Relaxed structures from a DFT study of these cases:
- an O vacancy with added Cl near the interface of amorphous Al2O3 on amorphous In3GaZn2O8
- an O vacancy near the interface of amorphous Al2O3 on amorphous In3GaZn2O8

They can include metastable forms and reference structures, such as a clean host or a free molecule. Learned potentials proposed many of the starting structures, and made any amorphous part.

A periodic cell (Al52ClGa10In30O157Zn20, charge +1), relaxed in r2SCAN:
270
Lattice="11 0 0 0 11 0 0 0 26.1985" pbc="T T T"
O 0.343 10.074 0.212
O 7.54 9.471 0.258
In 8.256 3.506 0.395
In 2.551 3.748 0.635
O 5.559 7.153 0.645
Zn 6.934 0.235 0.816
Zn 3.601 0.34 0.77
O 9.23 5.175 1.018
Ga 5.737 5.259 1.056
In 3.479 7.445 1.101
In 9.398 9.117 1.091
O 5.977 3.186 1.168
O 1.327 7.731 1.174
O 3.857 5.211 1.421
In 0.092 6.031 1.419
Zn 0.055 2.434 1.619
O 9.189 2.235 1.723
O 3.278 9.677 1.735
O 3.303 2.041 1.908
Zn 1.342 9.717 1.952
O 1.041 3.987 2.277
O 5.859 0.106 2.444
O 9.432 7.492 2.418
O 0.866 0.792 2.564
O 8.854 10.528 2.582
Zn 8.457 5.725 2.713
In 5.329 2.119 2.81
O 6.525 5.616 2.776
O 3.964 7.258 3.164
Zn 4.124 5.185 3.412
Ga 10.331 0.108 3.508
Ga 2.349 1.536 3.45
Zn 8.88 2.735 3.538
In 4.31 9.47 3.544
O 0.565 6.513 3.629
O 0.233 9.441 3.618
O 7.166 1.977 3.946
O 9.444 4.512 4.029
Ga 10.186 7.738 4.119
In 7.279 10.702 4.146
O 4.702 3.528 4.237
O 6.155 8.938 4.249
O 3.594 0.4 4.263
In 0.644 4.44 4.329
Zn 2.322 7.122 4.257
O 10.04 1.503 4.629
In 6.406 6.889 4.564
O 2.647 5.295 4.827
O 1.774 2.574 4.858
O 8.531 7.127 5.023
O 2.969 8.722 5.18
Zn 1.191 9.468 5.33
In 6.354 2.879 5.644
O 8.851 10.154 5.574
O 6.852 4.985 5.701
O 10.847 8.1 5.899
Zn 4.349 0.507 6.032
O 6.408 0.52 6.019
In 3.196 3.843 6.114
In 8.955 5.028 6.061
O 5.171 6.933 6.276
Zn 1.197 1.531 6.444
O 0.096 4.809 6.354
In 9.113 1.03 6.48
O 4.564 2.363 6.639
O 8.179 2.969 6.792
In 8.869 8.421 6.841
O 1.333 10.62 6.811
Zn 0.398 6.565 7.056
In 3.88 8.275 7.073
Zn 5.851 5.47 7.317
O 10.674 1.718 7.565
O 2.127 2.827 7.647
O 4.325 10.322 7.609
O 9.362 6.459 7.659
O 1.786 7.78 7.838
O 7.155 8.779 7.987
In 6.424 10.796 8.041
O 4.181 4.704 8.087
Ga 0.91 9.485 8.159
O 8.337 0.581 8.439
In 3.972 2.559 8.696
O 10.158 9.207 8.765
In 7.782 2.798 8.881
In 0.371 3.03 8.931
O 6.841 4.848 8.948
O 5.933 1.732 8.985
O 4.344 8.038 9.184
Zn 8.658 5.634 9.255
O 9.515 3.901 9.665
Zn 2.327 7.564 9.771
In 6.523 8.117 9.847
O 1.759 9.708 9.797
In 3.884 10.132 9.802
O 3.199 1.111 10.003
In 4.844 5.22 10.041
In 9.269 0.133 10.22
O 1.783 3.689 10.285
Ga 10.146 8.105 10.306
O 6.01 10.137 10.268
O 8.503 7.231 10.419
O 10.808 1.479 10.469
O 0.538 6.957 10.511
Zn 1.425 0.465 10.653
O 4.568 3.284 10.743
O 7.99 1.788 10.911
Zn 5.995 1.863 10.989
O 3.215 6.317 11.01
O 6.012 6.527 11.184
Ga 2.921 2.735 11.532
O 9.894 9.538 11.543
In 1.404 5.314 11.569
In 9.453 3.027 11.78
O 3.646 9.435 11.921
Zn 7.884 6.395 12.159
O 2.071 1.27 12.332
Zn 5.509 10.293 12.33
In 4.461 7.416 12.368
O 5.372 1.138 12.642
O 10.847 4.37 12.558
O 8.076 4.522 12.574
O 2.655 4.093 12.767
O 6.143 8.595 12.817
O 10.017 1.518 13.333
Ga 9.939 8.906 13.322
O 8.637 7.599 13.519
In 2.444 9.418 13.626
Ga 0.837 1.385 13.653
Cl 5.435 4.028 13.709
O 0.616 8.203 13.722
O 3.314 7.487 14.039
Ga 6.068 1.57 14.259
Al 0.097 4.242 14.279
Al 7.826 4.218 14.285
Zn 3.271 4.538 14.458
O 7.671 2.458 14.576
In 7.126 8.676 14.613
O 1.253 10.854 14.565
O 0.936 2.802 14.802
O 1.253 5.453 14.785
O 9.417 9.922 14.823
O 6.497 10.72 14.774
O 9.512 4.559 15.028
Al 0.805 7.119 15.124
In 9.163 1.087 15.267
O 7.282 5.614 15.361
O 3.131 9.445 15.678
O 3.962 5.814 15.922
O 10.196 7.275 15.903
Al 3.647 7.684 15.905
O 5.62 7.69 15.907
O 5.263 1.612 15.988
Al 8.947 6.005 16.002
O 2.927 3.572 16.312
Al 5.714 5.854 16.35
Al 9.746 8.987 16.35
Al 1.841 10.51 16.275
Al 6.194 0.142 16.482
O 1.922 7.139 16.458
Al 1.201 2.64 16.605
O 8.047 8.48 16.621
Al 2.191 5.292 16.658
O 10.36 2.07 16.751
O 7.91 0.398 16.897
O 2.059 1.133 16.872
O 0.283 9.736 16.946
Al 4.476 2.911 16.96
O 0.551 4.312 17.131
O 5.701 4.197 17.173
O 5.491 9.844 17.403
Al 9.763 3.595 17.479
Al 6.493 8.254 17.499
O 8.869 5.175 17.555
O 8.011 2.915 17.873
O 6.594 6.41 17.947
O 3.934 7.776 17.908
Al 7.22 4.492 18.104
O 2.587 10.253 18.21
Al 7.932 1.273 18.427
O 2.488 5.334 18.42
Al 4.093 9.429 18.388
O 4.171 2.066 18.461
Al 2.523 1.132 18.723
Al 0.824 9.633 18.688
O 1.4 2.579 18.779
Al 2.695 6.991 18.911
O 6.434 0.632 19.144
Al 1.083 4.4 19.101
O 1.319 8.031 19.21
O 10.167 3.503 19.259
O 6.791 8.559 19.251
O 10.129 9.116 19.272
O 9.322 0.915 19.445
O 0.006 5.777 19.482
O 0.79 0.224 19.572
Al 10.878 1.869 19.578
Al 7.182 6.83 19.702
O 7.458 4.788 19.869
Al 10.642 7.465 19.935
Al 5.048 1.588 19.97
Al 9.398 5.072 19.991
O 8.892 6.846 20.054
O 4.511 9.405 20.166
Al 6.355 10.009 20.313
Al 9.461 10.36 20.292
O 3.336 0.909 20.406
O 3.408 6.806 20.527
O 1.83 4.315 20.887
O 5.903 6.432 20.888
O 5.891 2.874 20.963
O 7.947 10.226 21.085
O 0.441 1.918 21.298
Al 6.1 4.678 21.326
Al 4.788 7.795 21.299
O 5.556 0.409 21.389
Al 0.938 0.204 21.494
Al 3.776 10.523 21.5
Al 2.917 5.523 21.621
O 2.068 9.848 21.57
O 9.79 4.672 21.67
O 0.106 7.464 21.654
O 10.397 10.411 21.761
O 6.13 8.822 21.981
Al 1.37 3.118 22.1
O 4.335 4.606 22.206
Al 6.47 1.72 22.301
Al 1.675 8.169 22.4
Al 0.079 5.78 22.551
O 3.596 8.266 22.598
O 8.141 2.279 22.689
Al 7.53 9.579 22.675
O 7.151 4.857 22.838
O 1.86 6.316 22.79
O 2.757 2.428 23.011
Al 8.77 4.057 22.977
O 0.626 4.063 23.336
O 3.966 10.928 23.309
O 1.001 0.434 23.453
Al 4.123 3.433 23.523
O 8.947 8.897 23.494
Al 10.42 9.991 23.455
O 7.015 0.085 23.595
O 5.567 2.413 23.694
O 9.837 5.896 23.837
Al 2.637 0.88 23.896
O 0.722 8.812 23.88
O 4.965 6.414 24.124
Al 4.107 7.888 24.223
Al 8.485 1.457 24.259
Al 6.521 5.753 24.252
Al 5.391 10.787 24.366
Al 9.218 7.38 24.451
O 9.805 0.315 24.581
O 9.307 3.357 24.6
O 5.35 9.083 24.831
O 7.52 7.105 24.861
Al 0.03 3.88 24.961
O 3.986 3.396 25.306
Al 0.507 0.621 25.364
O 2.784 8.037 25.359
O 2.327 0.644 25.573
Al 5.662 2.589 25.602
O 6.57 4.589 25.588
Al 0.992 8.41 25.639
O 7.434 1.776 25.668
O 5.167 0.761 25.838
O 10.234 7.778 25.832
Al 6.517 8.203 25.843
O 0.429 2.351 25.859
O 0.998 4.967 25.971

A periodic cell (Al52ClGa10In30O157Zn20, charge +2, net moment 1 μB), relaxed in r2SCAN:
270
Lattice="11 0 0 0 11 0 0 0 26.1985" pbc="T T T"
O 0.371 10.109 0.199
In 8.303 3.491 0.33
O 7.537 9.454 0.263
In 2.546 3.745 0.617
O 5.574 7.114 0.634
Zn 6.911 0.211 0.832
Zn 3.582 0.354 0.766
O 9.256 5.168 1.002
Ga 5.742 5.221 1.058
In 3.492 7.433 1.097
In 9.399 9.14 1.117
O 5.967 3.167 1.166
O 1.345 7.751 1.184
O 3.859 5.2 1.422
In 0.105 6.05 1.419
Zn 0.048 2.46 1.59
O 9.183 2.242 1.716
O 3.284 9.684 1.72
O 3.306 2.049 1.909
Zn 1.347 9.733 1.946
O 1.043 3.991 2.277
O 9.412 7.496 2.427
O 5.851 0.097 2.464
O 0.859 0.812 2.555
O 8.846 10.551 2.588
Zn 8.459 5.711 2.684
In 5.327 2.119 2.816
O 6.529 5.599 2.78
O 3.974 7.263 3.161
Ga 2.346 1.542 3.441
Zn 4.118 5.182 3.404
Ga 10.334 0.129 3.502
Zn 8.875 2.738 3.528
In 4.313 9.48 3.53
O 0.56 6.524 3.624
O 0.223 9.454 3.607
O 7.166 1.975 3.951
O 9.438 4.514 4.025
Ga 10.173 7.74 4.119
O 4.702 3.531 4.248
Zn 2.322 7.129 4.242
In 7.274 10.697 4.154
O 3.589 0.406 4.26
In 0.637 4.45 4.319
O 6.143 8.938 4.277
O 10.048 1.511 4.643
In 6.404 6.883 4.55
O 2.64 5.3 4.812
O 1.778 2.574 4.859
O 8.521 7.127 5.034
O 2.962 8.731 5.173
Zn 1.185 9.469 5.315
O 8.844 10.152 5.577
In 6.357 2.873 5.652
O 6.848 4.98 5.717
O 10.841 8.107 5.892
Zn 4.35 0.503 6.025
O 6.414 0.532 6.029
In 3.208 3.845 6.085
In 8.955 5.035 6.054
O 0.094 4.812 6.348
O 5.147 6.907 6.26
Zn 1.173 1.56 6.428
In 9.099 1.022 6.476
O 4.553 2.359 6.642
O 8.193 2.968 6.797
In 8.862 8.419 6.843
O 1.282 10.646 6.785
Zn 0.397 6.571 7.047
In 3.879 8.275 7.063
Zn 5.838 5.47 7.315
O 10.681 1.714 7.571
O 2.099 2.845 7.63
O 4.318 10.321 7.598
O 9.364 6.46 7.658
O 1.781 7.796 7.823
O 7.144 8.779 7.984
In 6.422 10.796 8.046
O 4.167 4.701 8.078
Ga 0.897 9.494 8.144
O 8.343 0.592 8.44
In 3.962 2.557 8.69
O 10.148 9.21 8.754
In 7.772 2.8 8.882
In 0.358 3.051 8.947
O 6.823 4.853 8.933
O 5.928 1.735 8.98
Zn 8.646 5.641 9.246
O 4.338 8.037 9.173
O 9.501 3.908 9.659
Zn 2.32 7.573 9.759
In 6.516 8.121 9.849
O 1.749 9.719 9.779
In 3.876 10.132 9.795
O 3.187 1.113 9.983
In 4.828 5.223 10.043
In 9.259 0.138 10.234
O 1.79 3.703 10.273
Ga 10.139 8.109 10.294
O 6.003 10.143 10.26
O 8.496 7.234 10.412
O 10.8 1.492 10.46
O 0.534 6.962 10.497
Zn 1.417 0.471 10.642
O 4.559 3.284 10.733
O 7.981 1.792 10.909
Zn 5.985 1.86 10.985
O 3.208 6.325 11.002
O 6.008 6.524 11.177
Ga 2.915 2.745 11.531
O 9.893 9.538 11.537
In 1.399 5.327 11.564
In 9.443 3.03 11.785
O 3.639 9.433 11.911
Zn 7.882 6.398 12.155
O 2.063 1.279 12.319
Zn 5.501 10.294 12.331
In 4.459 7.416 12.364
O 5.357 1.14 12.634
O 10.847 4.373 12.55
O 8.073 4.525 12.568
O 2.647 4.104 12.762
O 6.142 8.594 12.803
O 10.012 1.515 13.323
Ga 9.939 8.905 13.317
O 8.637 7.599 13.514
Ga 0.832 1.385 13.643
In 2.439 9.412 13.617
Cl 5.434 4.031 13.695
O 0.613 8.195 13.722
O 3.312 7.481 14.035
Ga 6.065 1.575 14.245
Al 0.096 4.244 14.271
Al 7.825 4.221 14.28
Zn 3.277 4.551 14.449
O 7.669 2.46 14.566
In 7.125 8.674 14.603
O 1.248 10.851 14.552
O 0.924 2.799 14.799
O 1.251 5.448 14.8
O 9.416 9.924 14.815
O 6.495 10.719 14.755
O 9.512 4.561 15.018
Al 0.804 7.119 15.129
In 9.159 1.088 15.26
O 7.283 5.612 15.36
O 3.126 9.443 15.669
O 3.962 5.812 15.919
O 10.195 7.273 15.907
Al 3.65 7.684 15.898
O 5.622 7.69 15.902
O 5.259 1.612 15.973
Al 8.949 5.999 15.997
O 2.92 3.569 16.306
Al 5.716 5.853 16.346
Al 9.742 8.988 16.339
Al 1.834 10.507 16.259
Al 6.189 0.139 16.459
O 1.925 7.138 16.465
Al 1.193 2.634 16.599
Al 2.189 5.286 16.648
O 8.044 8.486 16.614
O 10.353 2.067 16.755
O 7.9 0.401 16.889
O 2.053 1.127 16.864
Al 4.475 2.91 16.944
O 0.28 9.734 16.94
O 0.545 4.306 17.149
O 5.7 4.196 17.172
O 5.494 9.85 17.399
Al 9.758 3.588 17.491
Al 6.494 8.257 17.492
O 8.873 5.171 17.553
O 8.009 2.911 17.885
O 6.6 6.408 17.946
O 3.942 7.783 17.897
Al 7.221 4.491 18.1
O 2.585 10.247 18.21
Al 7.93 1.263 18.424
O 4.17 2.055 18.441
O 2.483 5.33 18.413
Al 4.098 9.434 18.385
Al 2.523 1.123 18.708
Al 0.823 9.63 18.678
O 1.393 2.562 18.776
Al 2.696 6.993 18.88
Al 1.088 4.38 19.091
O 6.44 0.621 19.16
O 1.309 8.018 19.197
O 6.8 8.557 19.248
O 10.161 3.498 19.28
O 10.125 9.108 19.269
O 9.317 0.905 19.448
O 0.015 5.755 19.54
O 0.785 0.21 19.578
Al 10.876 1.856 19.579
Al 7.187 6.829 19.694
Al 5.044 1.579 19.944
O 7.465 4.785 19.871
Al 10.641 7.46 19.907
Al 9.39 5.053 20.031
O 8.901 6.838 20.064
O 4.518 9.405 20.166
Al 6.364 10.002 20.316
Al 9.463 10.351 20.296
O 3.343 0.904 20.392
O 3.422 6.806 20.493
O 5.882 2.875 20.933
O 1.847 4.283 20.86
O 5.909 6.428 20.881
O 7.954 10.207 21.101
O 0.435 1.907 21.303
Al 6.091 4.679 21.311
Al 4.789 7.79 21.286
O 5.554 0.402 21.401
Al 0.939 0.194 21.493
Al 3.788 10.53 21.497
Al 2.935 5.502 21.555
O 0.125 7.453 21.644
O 2.084 9.846 21.572
O 9.744 4.673 21.733
O 10.412 10.377 21.759
O 6.131 8.804 21.976
Al 1.395 3.097 22.09
O 4.332 4.593 22.183
Al 6.422 1.74 22.263
Al 1.712 8.194 22.412
Al 0.091 5.74 22.572
O 3.607 8.236 22.602
O 8.115 2.167 22.695
O 1.86 6.323 22.701
Al 7.545 9.514 22.674
O 7.141 4.798 22.824
Al 8.703 3.899 22.936
O 2.78 2.403 22.986
O 0.686 4.074 23.317
O 3.962 10.901 23.32
O 0.999 0.422 23.456
Al 4.124 3.431 23.518
O 8.979 8.861 23.483
Al 10.445 9.977 23.461
O 7.026 10.988 23.648
O 5.566 2.398 23.683
Al 2.639 0.875 23.897
O 0.744 8.797 23.878
O 10.056 5.965 23.961
O 4.988 6.373 24.106
Al 8.354 1.236 24.238
Al 6.546 5.715 24.249
Al 4.125 7.843 24.225
Al 5.376 10.736 24.385
Al 9.264 7.381 24.493
O 9.794 0.281 24.577
O 9.294 3.47 24.568
O 7.553 7.071 24.849
O 5.356 9.036 24.838
Al -0.001 4.007 24.927
O 3.993 3.394 25.296
O 2.792 8.005 25.349
Al 0.49 0.673 25.359
O 2.316 0.724 25.578
Al 5.663 2.58 25.605
O 6.579 4.552 25.583
O 7.432 1.747 25.662
Al 1.007 8.426 25.652
O 5.163 0.741 25.835
O 0.377 2.415 25.824
Al 6.539 8.166 25.844
O 10.24 7.832 25.879
O 1.036 5.006 25.974

A periodic cell (Al52ClGa10In30O157Zn20, charge +3), relaxed in r2SCAN:
270
Lattice="11 0 0 0 11 0 0 0 26.1985" pbc="T T T"
O 0.377 10.121 0.196
In 8.305 3.487 0.301
O 7.535 9.439 0.27
In 2.55 3.744 0.607
O 5.585 7.098 0.633
Zn 6.874 0.184 0.82
Zn 3.566 0.362 0.758
O 9.271 5.147 1.018
Ga 5.742 5.207 1.055
In 3.503 7.435 1.094
In 9.405 9.155 1.115
O 5.969 3.158 1.165
O 1.357 7.764 1.193
O 3.861 5.197 1.424
In 0.114 6.067 1.423
Zn 0.065 2.462 1.573
O 9.194 2.278 1.731
O 3.288 9.693 1.718
O 3.309 2.054 1.912
Zn 1.349 9.74 1.942
O 1.042 3.991 2.283
O 9.41 7.502 2.427
O 5.855 0.092 2.479
O 0.859 0.824 2.558
O 8.857 10.58 2.582
Zn 8.458 5.718 2.683
In 5.328 2.117 2.817
O 6.531 5.593 2.783
O 3.986 7.268 3.162
Ga 2.349 1.546 3.442
Zn 4.121 5.18 3.399
Ga 10.344 0.135 3.511
Zn 8.877 2.745 3.544
In 4.319 9.491 3.525
O 0.56 6.529 3.626
O 0.225 9.458 3.608
O 7.172 1.981 3.952
O 9.433 4.518 4.029
Ga 10.171 7.743 4.121
Zn 2.329 7.132 4.232
In 7.279 10.7 4.157
O 3.591 0.412 4.263
O 4.711 3.533 4.253
In 0.639 4.454 4.319
O 6.14 8.943 4.297
In 6.402 6.887 4.543
O 10.048 1.519 4.651
O 2.643 5.301 4.803
O 1.78 2.576 4.865
O 8.519 7.128 5.036
O 2.966 8.732 5.171
Zn 1.188 9.466 5.314
O 8.847 10.156 5.577
In 6.361 2.871 5.659
O 6.846 4.988 5.73
O 10.839 8.112 5.893
Zn 4.351 0.504 6.028
O 6.419 0.54 6.032
In 3.216 3.849 6.075
In 8.956 5.041 6.06
O 0.095 4.821 6.345
O 5.135 6.897 6.254
Zn 1.179 1.568 6.435
In 9.105 1.023 6.484
O 4.553 2.362 6.646
O 8.199 2.971 6.797
In 8.861 8.423 6.85
O 1.282 10.65 6.776
Zn 0.4 6.578 7.05
In 3.876 8.279 7.066
Zn 5.831 5.476 7.316
O 10.694 1.704 7.58
O 2.097 2.865 7.629
O 4.317 10.324 7.601
O 9.366 6.462 7.659
O 1.783 7.803 7.822
O 7.138 8.777 7.986
O 4.168 4.715 8.078
Ga 0.896 9.501 8.142
In 6.42 10.797 8.052
O 8.344 0.595 8.443
In 3.96 2.56 8.689
O 10.147 9.21 8.746
In 7.773 2.8 8.884
O 6.817 4.857 8.918
O 5.926 1.74 8.979
In 0.353 3.054 8.956
Zn 8.646 5.644 9.247
O 4.329 8.038 9.176
O 9.495 3.911 9.658
Zn 2.326 7.576 9.76
O 1.747 9.724 9.778
In 3.873 10.14 9.805
In 6.519 8.131 9.863
O 3.174 1.122 9.982
In 4.824 5.226 10.052
In 9.25 0.14 10.245
O 1.788 3.71 10.274
Ga 10.142 8.113 10.291
O 6 10.154 10.255
O 8.499 7.236 10.409
O 10.79 1.497 10.462
O 0.54 6.965 10.484
Zn 1.402 0.465 10.648
O 4.552 3.285 10.728
O 7.975 1.796 10.91
Zn 5.981 1.86 10.985
O 3.208 6.327 11.012
O 6.011 6.525 11.174
Ga 2.909 2.731 11.523
O 9.896 9.54 11.534
In 1.394 5.335 11.564
In 9.444 3.022 11.791
O 3.642 9.435 11.912
Zn 7.886 6.406 12.157
O 2.052 1.276 12.317
Zn 5.496 10.301 12.349
In 4.469 7.418 12.374
O 10.851 4.37 12.549
O 5.339 1.151 12.631
O 8.082 4.531 12.566
O 2.645 4.098 12.761
O 6.155 8.6 12.79
O 10.006 1.515 13.325
Ga 9.941 8.908 13.319
O 8.639 7.602 13.51
Ga 0.827 1.378 13.65
In 2.436 9.408 13.618
Cl 5.433 4.067 13.659
O 0.614 8.19 13.714
O 3.312 7.478 14.034
Ga 6.057 1.58 14.241
Al 0.095 4.245 14.275
Al 7.824 4.226 14.282
Zn 3.281 4.554 14.451
O 7.659 2.466 14.554
In 7.127 8.676 14.602
O 1.242 10.845 14.551
O 6.484 10.72 14.742
O 0.928 2.8 14.794
O 1.256 5.447 14.791
O 9.412 9.925 14.813
O 9.511 4.564 15.013
Al 0.804 7.118 15.127
In 9.147 1.09 15.261
O 7.282 5.615 15.359
O 3.125 9.441 15.665
O 3.963 5.811 15.918
O 10.194 7.273 15.903
Al 3.651 7.685 15.9
O 5.622 7.691 15.898
O 5.252 1.617 15.963
Al 8.949 6 16
O 2.92 3.571 16.299
Al 5.717 5.855 16.346
Al 9.742 8.987 16.339
Al 1.833 10.504 16.261
Al 6.177 0.14 16.449
O 1.924 7.136 16.463
Al 1.191 2.632 16.598
Al 2.188 5.285 16.649
O 8.043 8.486 16.612
O 10.349 2.07 16.746
O 7.887 0.404 16.882
O 2.05 1.126 16.86
Al 4.472 2.911 16.943
O 0.278 9.731 16.94
O 0.543 4.306 17.148
O 5.701 4.194 17.168
O 5.49 9.852 17.396
Al 9.755 3.585 17.496
Al 6.493 8.26 17.491
O 8.872 5.168 17.552
O 8.008 2.907 17.887
O 6.6 6.408 17.944
O 3.942 7.782 17.893
Al 7.221 4.487 18.099
O 2.582 10.244 18.206
Al 7.924 1.258 18.423
O 4.168 2.05 18.437
O 2.482 5.329 18.413
Al 4.097 9.433 18.385
Al 2.52 1.119 18.705
Al 0.819 9.625 18.678
O 1.389 2.559 18.773
Al 2.696 6.992 18.877
Al 1.09 4.376 19.09
O 6.439 0.616 19.168
O 1.308 8.014 19.2
O 6.799 8.558 19.246
O 10.159 3.496 19.286
O 10.124 9.105 19.272
O 9.315 0.901 19.446
O 0.784 0.207 19.577
Al 10.873 1.852 19.58
O 0.015 5.749 19.554
Al 7.185 6.83 19.689
Al 5.038 1.573 19.939
O 7.465 4.779 19.872
Al 10.64 7.46 19.917
Al 9.386 5.049 20.041
O 8.9 6.834 20.063
O 4.517 9.402 20.166
Al 6.364 10 20.319
Al 9.461 10.348 20.296
O 3.341 0.899 20.39
O 3.426 6.802 20.488
O 5.876 2.873 20.929
O 1.85 4.279 20.856
O 5.91 6.425 20.877
O 7.954 10.199 21.106
O 0.435 1.904 21.303
Al 6.09 4.677 21.302
Al 4.789 7.787 21.279
O 5.549 0.397 21.409
Al 0.938 0.189 21.488
Al 3.784 10.526 21.498
Al 2.939 5.498 21.551
O 2.083 9.841 21.576
O 0.118 7.447 21.65
O 9.733 4.685 21.753
O 10.411 10.375 21.76
O 6.131 8.793 21.977
Al 1.399 3.092 22.087
O 4.337 4.593 22.185
Al 6.41 1.742 22.255
Al 1.71 8.183 22.408
Al 0.109 5.742 22.567
O 3.61 8.228 22.601
O 8.108 2.139 22.702
O 1.877 6.319 22.701
Al 7.552 9.489 22.672
O 7.136 4.781 22.817
Al 8.688 3.866 22.922
O 2.787 2.397 22.979
O 0.698 4.073 23.311
O 3.953 10.889 23.328
O 0.995 0.418 23.462
Al 4.125 3.427 23.516
O 8.99 8.841 23.485
Al 10.451 9.97 23.46
O 5.566 2.389 23.685
O 7.023 10.949 23.662
Al 2.635 0.876 23.897
O 0.748 8.79 23.881
O 10.144 5.963 24.016
O 4.997 6.362 24.117
Al 8.325 1.18 24.233
Al 6.556 5.7 24.244
Al 4.126 7.831 24.222
Al 5.369 10.714 24.382
Al 9.291 7.369 24.5
O 9.787 0.269 24.577
O 9.28 3.52 24.563
O 7.575 7.048 24.847
O 5.358 9.016 24.842
Al 10.976 4.086 24.907
Al 0.476 0.696 25.347
O 3.999 3.392 25.295
O 2.797 8.001 25.353
O 2.304 0.772 25.582
Al 5.662 2.57 25.601
O 6.581 4.541 25.582
O 7.435 1.733 25.663
Al 1.015 8.431 25.653
O 5.161 0.726 25.835
O 0.338 2.442 25.816
Al 6.551 8.146 25.836
O 10.248 7.832 25.898
O 1.049 5.019 25.99
